Relaxed structures: P212121 KAs(001) on Fm-3m Tl2PtCl6(110)

3 cells of KAs(001) on 2 of Tl2PtCl6(110), with [010] along [1-10]; the film is strained by +3.4% and +1.0% in the plane and −1.3% along its normal. The learned potential PET-MAD placed the film on the substrate, for up to three pairs of terminations. DFT then relaxed up to 6 Å on each side of the interface, with the rest of the substrate held and the rest of the film rigid, and the same atoms of each slab alone.

The interface (48 As, 72 Cl, 48 K, 12 Pt and 24 Tl atoms), relaxed in r2SCAN+rVV10:
204
Lattice="6.8572 0 0 0 19.3952 0 0 0 57.6" pbc="T T F"
Cl 1.765 4.833 6.699
Cl 5.082 4.837 6.694
Cl 1.765 14.53 6.699
Cl 5.082 14.535 6.694
Pt 3.426 4.846 8.323
Cl 3.422 7.182 8.332
Pt 3.426 14.543 8.323
Cl 3.422 16.88 8.332
Tl 0.007 2.535 8.402
Cl 3.429 2.512 8.354
Tl 0.001 7.185 8.379
Tl 0.007 12.232 8.402
Cl 3.429 12.21 8.354
Tl 0.001 16.883 8.379
Cl 1.784 4.849 9.999
Cl 5.069 4.851 9.996
Cl 1.784 14.546 9.999
Cl 5.069 14.549 9.996
Cl 1.653 0.001 10.173
Cl 5.2 -0.002 10.178
Cl 1.653 9.698 10.173
Cl 5.2 9.696 10.178
Pt 0 0 11.822
Cl 6.855 2.333 11.821
Tl 3.427 2.435 11.813
Tl 3.433 7.269 11.807
Cl 0.001 7.366 11.824
Pt 0 9.697 11.822
Cl 6.855 12.03 11.821
Tl 3.427 12.132 11.813
Tl 3.433 16.966 11.807
Cl 0.001 17.064 11.824
Cl 1.646 0 13.474
Cl 5.212 0 13.474
Cl 1.646 9.698 13.474
Cl 5.212 9.698 13.474
Cl 1.783 4.849 13.611
Cl 5.074 4.849 13.611
Cl 1.783 14.546 13.611
Cl 5.074 14.546 13.611
Tl 0 2.424 15.257
Cl 3.429 2.521 15.257
Pt 3.429 4.849 15.257
Cl 3.429 7.176 15.257
Tl 0 7.273 15.257
Tl 0 12.122 15.257
Cl 3.429 12.219 15.257
Pt 3.429 14.546 15.257
Cl 3.429 16.874 15.257
Tl 0 16.971 15.257
Cl 1.783 4.849 16.902
Cl 5.074 4.849 16.902
Cl 1.783 14.546 16.902
Cl 5.074 14.546 16.902
Cl 1.646 0 17.04
Cl 5.212 0 17.04
Cl 1.646 9.698 17.04
Cl 5.212 9.698 17.04
Pt 0 0 18.686
Cl 0 2.327 18.686
Tl 3.429 2.424 18.686
Tl 3.429 7.273 18.686
Cl 0 7.37 18.686
Pt 0 9.698 18.686
Cl 0 12.025 18.686
Tl 3.429 12.122 18.686
Tl 3.429 16.971 18.686
Cl 0 17.068 18.686
Cl 1.646 0 20.331
Cl 5.212 0 20.331
Cl 1.646 9.698 20.331
Cl 5.212 9.698 20.331
Cl 1.783 4.849 20.469
Cl 5.074 4.849 20.469
Cl 1.783 14.546 20.469
Cl 5.074 14.546 20.469
Tl 0.004 2.47 21.869
Tl 6.792 16.961 21.931
Cl 3.45 2.362 22.043
Tl 6.839 7.33 22.006
Pt 3.424 4.779 22.124
Cl 3.422 7.162 22.14
Tl 0.056 11.953 22.098
Cl 3.471 12.189 22.061
Pt 3.42 14.534 22.129
Cl 3.373 16.884 22.151
Cl 1.785 9.632 23.631
Cl 1.737 4.704 23.792
Cl 5.066 4.761 23.789
Cl 1.733 14.437 23.776
Cl 5.088 14.547 23.816
Cl 1.519 0.108 23.943
Cl 5.23 9.446 24.263
Cl 5.271 18.981 24.484
Tl 3.491 2.154 24.931
Tl 2.934 7.406 25.021
Tl 3.212 11.645 25.003
Tl 2.919 16.919 25.318
Pt 0.265 19.122 25.838
Cl 0.117 11.662 25.869
Pt 6.523 9.395 26.154
Cl 6.044 7.146 26.363
K 5.231 14.081 26.874
Cl 2.16 19.293 27.172
Cl 1.206 15.036 27.498
Cl 5.859 18.648 27.721
Cl 0.938 9.273 28.127
K 4.237 1.943 28.408
Cl 6.852 3.25 28.394
K 4.041 8.547 28.429
Cl 4.586 11.536 28.446
K 1.661 12.27 28.509
K 0.651 6.098 28.813
K 0.969 0.862 29.765
K 0.231 16.579 29.839
As 3.844 5.503 30.112
As 3.819 18.605 30.508
As 3.64 16.297 30.736
K 6.172 10.271 30.81
As 2.679 3.566 31.039
As 5.317 6.965 31.385
K 6.245 3.678 31.524
As 2.553 9.972 31.812
As 2.805 12.32 31.766
As 5.283 0.44 31.943
As 5.012 13.138 32.01
As 5.049 15.484 32.461
As 3.485 1.98 32.708
As 4.163 8.518 32.914
K 3.433 5.33 33.651
K 3.246 18.022 33.724
K 4.347 11.319 34.463
K 0.322 0.935 34.637
K 0.322 7.4 34.637
K 0.322 13.865 34.637
As 0.515 4.178 35.786
As 0.515 10.643 35.786
As 0.515 17.108 35.786
K 3.41 2.444 36.159
K 3.41 8.909 36.159
K 3.41 15.374 36.159
As 2.218 5.726 36.734
As 2.218 12.191 36.734
As 2.218 18.656 36.734
As 6.561 2.478 37.438
As 6.561 8.944 37.438
As 6.561 15.409 37.438
K 5.367 5.675 38.014
K 5.367 12.14 38.014
K 5.367 18.605 38.014
As 1.407 0.96 38.394
As 1.407 7.425 38.394
As 1.407 13.89 38.394
K 1.612 4.165 39.539
K 1.612 10.63 39.539
K 1.612 17.095 39.539
K 5.048 1.982 40.338
K 5.048 8.447 40.338
K 5.048 14.912 40.338
As 4.845 5.21 41.483
As 4.845 11.675 41.483
As 4.845 18.14 41.483
K 1.946 0.478 41.859
K 1.946 6.943 41.859
K 1.946 13.408 41.859
As 3.148 3.655 42.434
As 3.148 10.12 42.434
As 3.148 16.585 42.434
As 5.666 0.436 43.148
As 5.666 6.901 43.148
As 5.666 13.367 43.148
K 6.844 3.715 43.718
K 6.844 10.18 43.718
K 6.844 16.645 43.718
As 3.961 1.963 44.094
As 3.961 8.428 44.094
As 3.961 14.893 44.094
K 3.737 5.217 45.239
K 3.737 11.682 45.239
K 3.737 18.147 45.239
K 0.333 0.948 46.043
K 0.333 7.413 46.043
K 0.333 13.878 46.043
As 0.527 4.174 47.178
As 0.527 10.639 47.178
As 0.527 17.104 47.178
K 3.397 2.446 47.618
K 3.397 8.912 47.618
K 3.397 15.377 47.618
As 2.221 5.735 48.121
As 2.221 12.2 48.121
As 2.221 18.666 48.121
As 6.536 2.528 48.861
As 6.536 8.993 48.861
As 6.536 15.458 48.861
K 5.387 5.848 49.294
K 5.387 12.313 49.294
K 5.387 18.778 49.294
As 1.373 0.913 49.778
As 1.373 7.378 49.778
As 1.373 13.844 49.778
K 1.641 4.084 50.852
K 1.641 10.549 50.852
K 1.641 17.014 50.852

The strained slab of P212121 KAs(001) alone (48 As and 48 K atoms), relaxed in r2SCAN+rVV10:
96
Lattice="6.8572 0 0 0 19.3952 0 0 0 35.84" pbc="T T F"
K 4.676 1.474 7.032
K 4.673 7.935 7.03
K 4.677 14.403 7.031
As 4.374 4.631 8.069
As 4.378 11.096 8.068
As 4.376 17.562 8.068
K 1.522 6.165 8.574
K 1.523 12.626 8.573
K 1.52 19.091 8.571
As 2.667 3.021 8.974
As 2.672 9.486 8.976
As 2.67 15.95 8.974
As 5.219 6.275 9.737
As 5.219 12.741 9.737
As 5.216 19.206 9.738
K 6.395 3.09 10.27
K 6.399 9.557 10.27
K 6.396 16.022 10.27
As 3.503 1.375 10.668
As 3.509 7.839 10.669
As 3.506 14.305 10.668
K 3.331 4.587 11.822
K 3.335 11.053 11.825
K 3.327 17.518 11.821
K 6.757 0.313 12.62
K 6.757 6.778 12.62
K 6.757 13.243 12.62
As 0.093 3.556 13.769
As 0.093 10.021 13.769
As 0.093 16.486 13.769
K 2.988 1.823 14.142
K 2.988 8.288 14.142
K 2.988 14.753 14.142
As 1.795 5.105 14.717
As 1.795 11.57 14.717
As 1.795 18.035 14.717
As 6.138 1.857 15.421
As 6.138 8.322 15.421
As 6.138 14.787 15.421
K 4.944 5.053 15.998
K 4.944 11.519 15.998
K 4.944 17.984 15.998
As 0.984 0.339 16.377
As 0.984 6.804 16.377
As 0.984 13.269 16.377
K 1.189 3.543 17.522
K 1.189 10.008 17.522
K 1.189 16.473 17.522
K 4.625 1.361 18.321
K 4.625 7.826 18.321
K 4.625 14.291 18.321
As 4.422 4.589 19.466
As 4.422 11.054 19.466
As 4.422 17.519 19.466
K 1.523 6.322 19.842
K 1.523 12.787 19.842
K 1.523 19.252 19.842
As 2.726 3.034 20.418
As 2.726 9.499 20.418
As 2.726 15.964 20.418
As 5.243 6.28 21.131
As 5.243 12.745 21.131
As 5.243 19.21 21.131
K 6.422 3.093 21.701
K 6.422 9.559 21.701
K 6.422 16.024 21.701
As 3.539 1.341 22.077
As 3.539 7.807 22.077
As 3.539 14.272 22.077
K 3.314 4.596 23.222
K 3.314 11.061 23.222
K 3.314 17.526 23.222
K 6.767 0.327 24.026
K 6.767 6.792 24.026
K 6.767 13.257 24.026
As 0.104 3.552 25.161
As 0.104 10.017 25.161
As 0.104 16.483 25.161
K 2.974 1.825 25.601
K 2.974 8.29 25.601
K 2.974 14.755 25.601
As 1.798 5.114 26.104
As 1.798 11.579 26.104
As 1.798 18.044 26.104
As 6.113 1.906 26.844
As 6.113 8.371 26.844
As 6.113 14.836 26.844
K 4.965 5.226 27.277
K 4.965 11.691 27.277
K 4.965 18.157 27.277
As 0.95 0.292 27.762
As 0.95 6.757 27.762
As 0.95 13.222 27.762
K 1.218 3.462 28.835
K 1.218 9.928 28.835
K 1.218 16.393 28.835
